Relaxed structures from a DFT study of these cases:
- solid Ga(C13H35N3Si3)Cl (C13H35N3Si3 has SMILES C[Si](C)(C)[N-]CCN(CC[N-][Si](C)(C)C)[Si](C)(C)C); molecular crystal, 4 formula units per primitive cell, hypothetical packing copied from the Al analogue
- gaseous Ga(C13H35N3Si3)Cl (C13H35N3Si3 has SMILES C[Si](C)(C)[N-]CCN(CC[N-][Si](C)(C)C)[Si](C)(C)C); 4 formula units per primitive cell, hypothetical packing copied from the Al analogue

They can include metastable forms, forms that only their symmetry keeps from distorting, and reference structures, such as a clean host or a free molecule. Many lattices were held, and may come from another functional.

The crystal (Ga(C13H35N3Si3)Cl), relaxed in rev-vdW-DF2 with the lattice free:
{"group": "P2_1/c", "cell": {"a": 16.291, "b": 10.148, "c": 13.226, "beta": 91.61}, "sites": [["C", "4e", 0.0102, 0.5993, 0.7685], ["C", "4e", 0.056, 0.7318, 0.4519], ["C", "4e", 0.1316, 0.0101, 0.426], ["C", "4e", 0.1489, 0.1114, 0.9529], ["C", "4e", 0.1667, 0.6646, 0.241], ["C", "4e", 0.1858, 0.2042, 0.1713], ["C", "4e", 0.2501, 0.6034, 0.2175], ["C", "4e", 0.2809, 0.7199, 0.0588], ["C", "4e", 0.2879, 0.6366, 0.5256], ["C", "4e", 0.3219, 0.1934, 0.0135], ["C", "4e", 0.426, 0.0104, 0.6291], ["C", "4e", 0.4378, 0.6506, 0.326], ["C", "4e", 0.4784, 0.7158, 0.6265], ["Cl", "4e", 0.3457, 0.5031, 0.8294], ["Ga", "4e", 0.2611, 0.6192, 0.7285], ["H", "4e", 0.0101, 0.7216, 0.0002], ["H", "4e", 0.013, 0.1853, 0.7746], ["H", "4e", 0.0247, 0.6495, 0.4122], ["H", "4e", 0.0304, 0.5256, 0.713], ["H", "4e", 0.0421, 0.0573, 0.6912], ["H", "4e", 0.0821, 0.0465, 0.4741], ["H", "4e", 0.092, 0.0599, 0.9723], ["H", "4e", 0.1043, 0.6886, 0.5019], ["H", "4e", 0.1294, 0.1586, 0.1996], ["H", "4e", 0.13, 0.6783, 0.1694], ["H", "4e", 0.1325, 0.5925, 0.2862], ["H", "4e", 0.1329, 0.2131, 0.9312], ["H", "4e", 0.145, 0.0883, 0.371], ["H", "4e", 0.1694, 0.1946, 0.6476], ["H", "4e", 0.1735, 0.0636, 0.8852], ["H", "4e", 0.1873, 0.5033, 0.974], ["H", "4e", 0.2162, 0.6902, 0.0497], ["H", "4e", 0.2311, 0.2108, 0.2346], ["H", "4e", 0.2426, 0.5161, 0.1681], ["H", "4e", 0.2576, 0.6313, 0.4497], ["H", "4e", 0.2801, 0.5716, 0.2891], ["H", "4e", 0.3092, 0.2062, 0.4851], ["H", "4e", 0.3172, 0.6545, 0.0104], ["H", "4e", 0.347, 0.1371, 0.95], ["H", "4e", 0.3532, 0.6102, 0.5161], ["H", "4e", 0.3706, 0.1997, 0.0729], ["H", "4e", 0.3875, 0.0846, 0.666], ["H", "4e", 0.411, 0.5647, 0.3636], ["H", "4e", 0.411, 0.0122, 0.5473], ["H", "4e", 0.4178, 0.741, 0.3645], ["H", "4e", 0.4571, 0.2367, 0.8513], ["H", "4e", 0.4634, 0.6158, 0.6529], ["H", "4e", 0.4741, 0.7175, 0.5433], ["H", "4e", 0.4906, 0.0412, 0.6396], ["H", "4e", 0.4948, 0.1431, 0.1639], ["N", "4e", 0.1797, 0.712, 0.797], ["N", "4e", 0.2479, 0.5499, 0.5979], ["N", "4e", 0.3051, 0.7024, 0.1689], ["Si", "4e", 0.0971, 0.6449, 0.8594], ["Si", "4e", 0.2268, 0.1107, 0.0608], ["Si", "4e", 0.4133, 0.6565, 0.187]]}

A free molecule (13 C, 1 Cl, 1 Ga, 35 H, 3 N and 3 Si atoms), relaxed in rev-vdW-DF2:
56
pbc="F F F"
H -2.975 -1.168 -0.979
H -1.912 0.061 -1.691
H 0.675 3.201 -1.144
H 1.151 2.83 0.524
H -3.177 1.064 0.193
H -2.7 -0.3 1.249
H -1.439 2.13 -0.951
H -1.274 3.196 0.467
H -2.341 -5.042 -0.557
H -3.292 -3.547 -0.484
H -2.247 -3.997 0.885
H -0.175 -2.682 -3.351
H -1.026 -4.239 -3.19
H -1.949 -2.721 -3.219
H 0.748 -4.908 -0.7
H 1.614 -3.368 -0.891
H 0.869 -3.773 0.671
H 3.841 -0.878 -2.674
H 2.085 -1.164 -2.657
H 3.047 -1.371 -1.165
H 3.541 2.025 -3.765
H 2.409 3.154 -2.999
H 1.786 1.741 -3.886
H 5.039 1.613 -1.107
H 4.154 1.07 0.345
H 3.927 2.723 -0.278
H -2.4 -0.589 3.478
H -1.192 0.005 4.633
H -0.663 -0.935 3.222
H -2.705 2.773 4.055
H -3.593 2.097 2.675
H -2.561 3.534 2.46
H 0.44 2.411 4.213
H 0.521 3.287 2.671
H 1.3 1.684 2.838
Cl 1.728 -1.056 1.759
N -0.914 -1.401 -0.477
N 1.13 1.149 -0.815
C -2.07 -0.563 -0.784
C 0.603 2.428 -0.354
C -2.371 0.342 0.418
C -0.884 2.28 -0.012
C -2.321 -3.994 -0.215
C -1.019 -3.189 -2.855
C 0.739 -3.841 -0.419
C 2.925 -0.757 -2.072
C 2.588 2.089 -3.215
C 4.074 1.671 -0.575
C -1.383 -0.177 3.563
C -2.642 2.564 2.974
C 0.423 2.286 3.118
N -1.138 1.079 0.857
Ga 0.399 -0.257 0.193
Si -0.87 -3.06 -0.978
Si 2.65 1.051 -1.643
Si -1.174 1.439 2.644

A free molecule (13 C, 1 Cl, 1 Ga, 35 H, 3 N and 3 Si atoms), relaxed in rev-vdW-DF2:
56
pbc="F F F"
H -2.777 -1.23 -1.418
H -1.739 0.087 -1.986
H 0.626 3.326 -1.137
H 1.023 2.89 0.536
H -3.179 0.922 -0.147
H -2.69 -0.461 0.877
H -1.438 2.143 -1.125
H -1.41 3.143 0.349
H -1.584 -4.863 0.851
H -2.559 -3.381 0.966
H -0.94 -3.441 1.71
H -1.728 -4.875 -2.234
H -2.84 -3.498 -2.141
H -1.388 -3.397 -3.169
H 1.014 -4.855 -0.854
H 1.467 -3.444 -1.844
H 1.63 -3.382 -0.07
H 4.127 1.239 0.437
H 3.86 2.918 -0.092
H 5.062 1.91 -0.926
H 4.045 -0.538 -2.693
H 2.299 -0.872 -2.804
H 3.173 -1.148 -1.273
H 1.963 2.089 -3.872
H 3.699 2.419 -3.639
H 2.49 3.464 -2.869
H -2.857 3.301 2.255
H -3.036 2.471 3.812
H -3.806 1.796 2.363
H 0.105 2.274 4.15
H 0.227 3.226 2.656
H 1.087 1.662 2.799
H -1.438 -0.223 4.368
H -0.704 -1.06 2.983
H -2.48 -0.867 3.085
Cl 1.723 -1.027 1.617
N -0.732 -1.383 -0.823
N 1.165 1.286 -0.885
C -1.922 -0.594 -1.128
C 0.547 2.51 -0.392
C -2.348 0.236 0.096
C -0.947 2.272 -0.148
C -1.531 -3.762 0.836
C -1.775 -3.773 -2.208
C 1.002 -3.753 -0.894
C 4.069 1.895 -0.447
C 3.091 -0.48 -2.145
C 2.716 2.419 -3.139
C -2.903 2.309 2.73
C 0.16 2.201 3.051
C -1.514 -0.376 3.278
N -1.189 1.018 0.646
Ga 0.458 -0.205 0.004
Si -0.757 -3.118 -0.762
Si 2.732 1.29 -1.63
Si -1.352 1.288 2.44
